Relaxed crystal structures

BaAgScTe3 (Cmcm), relaxed in r2SCAN:
{"group": "Cmcm", "cell": {"a": 4.442, "b": 14.923, "c": 11.226}, "sites": [["Ba", "4c", 0, 0.243, 0.25], ["Ag", "4c", 0, 0.5345, 0.25], ["Sc", "4a", 0, 0, 0], ["Te", "4c", 0, 0.9235, 0.25], ["Te", "8f", 0, 0.3666, 0.5429]]}

BaAgScTe3 (Pnma), relaxed in r2SCAN:
{"group": "Pnma", "cell": {"a": 14.991, "b": 4.423, "c": 11.41}, "sites": [["Ag", "4c", 0.0079, 0.25, 0.0852], ["Ba", "4c", 0.273, 0.25, 0.5478], ["Sc", "4c", 0.4847, 0.25, 0.8334], ["Te", "4c", 0.1075, 0.25, 0.8659], ["Te", "4c", 0.1395, 0.25, 0.263], ["Te", "4c", 0.4046, 0.25, 0.0677]]}

BaAuScTe3 (Cmcm), relaxed in r2SCAN:
{"group": "Cmcm", "cell": {"a": 4.401, "b": 14.85, "c": 11.277}, "sites": [["Ba", "4c", 0, 0.2399, 0.25], ["Au", "4c", 0, 0.5411, 0.25], ["Sc", "4a", 0, 0, 0], ["Te", "4c", 0, 0.9253, 0.25], ["Te", "8f", 0, 0.3662, 0.5418]]}

YAgMgTe3 (R3m), relaxed in r2SCAN:
{"group": "R3m", "cell": {"a": 4.518, "c": 33.147}, "sites": [["Y", "3a", 0, 0, 0], ["Ag", "3a", 0, 0, 0.7557], ["Mg", "3a", 0, 0, 0.5312], ["Te", "3a", 0, 0, 0.3862], ["Te", "3a", 0, 0, 0.8381], ["Te", "3a", 0, 0, 0.6172]]}

YAgMgTe3 (R3m), relaxed in r2SCANh:
{"group": "R3m", "cell": {"a": 4.513, "c": 33.215}, "sites": [["Y", "3a", 0, 0, 0], ["Ag", "3a", 0, 0, 0.7564], ["Mg", "3a", 0, 0, 0.5316], ["Te", "3a", 0, 0, 0.3861], ["Te", "3a", 0, 0, 0.8386], ["Te", "3a", 0, 0, 0.6175]]}

YMgAgPo3 (R3m), relaxed in r2SCAN:
{"group": "R3m", "cell": {"a": 4.627, "c": 34.289}, "sites": [["Y", "3a", 0, 0, 0], ["Ag", "3a", 0, 0, 0.756], ["Mg", "3a", 0, 0, 0.5318], ["Po", "3a", 0, 0, 0.3865], ["Po", "3a", 0, 0, 0.8381], ["Po", "3a", 0, 0, 0.6173]]}

LuAgMgTe3 (R3m), relaxed in r2SCAN:
{"group": "R3m", "cell": {"a": 4.46, "c": 33.35}, "sites": [["Lu", "3a", 0, 0, 0], ["Ag", "3a", 0, 0, 0.757], ["Mg", "3a", 0, 0, 0.5331], ["Te", "3a", 0, 0, 0.385], ["Te", "3a", 0, 0, 0.8386], ["Te", "3a", 0, 0, 0.6186]]}

LuCuMgTe3 (R3m), relaxed in r2SCAN:
{"group": "R3m", "cell": {"a": 4.378, "c": 31.953}, "sites": [["Lu", "3a", 0, 0, 0], ["Cu", "3a", 0, 0, 0.7474], ["Mg", "3a", 0, 0, 0.5263], ["Te", "3a", 0, 0, 0.3893], ["Te", "3a", 0, 0, 0.828], ["Te", "3a", 0, 0, 0.6153]]}

LuAgMgTe3 (P3m1), relaxed in r2SCAN:
{"group": "P3m1", "cell": {"a": 4.419, "c": 11.408}, "sites": [["Lu", "1a", 0, 0, 0], ["Ag", "1b", "1/3", "2/3", 0.3777], ["Mg", "1c", "2/3", "1/3", 0.6124], ["Te", "1b", "1/3", "2/3", 0.1408], ["Te", "1a", 0, 0, 0.5063], ["Te", "1c", "2/3", "1/3", 0.8522]]}

LuAgMgTe3 (P63mc), relaxed in r2SCAN:
{"group": "P6_3mc", "cell": {"a": 4.459, "c": 22.229}, "sites": [["Lu", "2a", 0, 0, 0], ["Ag", "2b", "1/3", "2/3", 0.6357], ["Mg", "2b", "1/3", "2/3", 0.2997], ["Te", "2b", "1/3", "2/3", 0.0775], ["Te", "2b", "1/3", "2/3", 0.7581], ["Te", "2b", "1/3", "2/3", 0.4278]]}

CaLuAgTe3 (R3m), relaxed in r2SCAN:
{"group": "R3m", "cell": {"a": 4.465, "c": 32.902}, "sites": [["Lu", "3a", 0, 0, 0], ["Ag", "3a", 0, 0, 0.5355], ["Ca", "3a", 0, 0, 0.7841], ["Te", "3a", 0, 0, 0.3884], ["Te", "3a", 0, 0, 0.1685], ["Te", "3a", 0, 0, 0.6204]]}

LuAgMgTe3 (R3m), relaxed in r2SCAN:
{"group": "R3m", "cell": {"a": 4.321, "c": 33.08}, "sites": [["Lu", "3a", 0, 0, 0], ["Ag", "3a", 0, 0, 0.5353], ["Mg", "3a", 0, 0, 0.7816], ["Te", "3a", 0, 0, 0.3891], ["Te", "3a", 0, 0, 0.1582], ["Te", "3a", 0, 0, 0.6179]]}
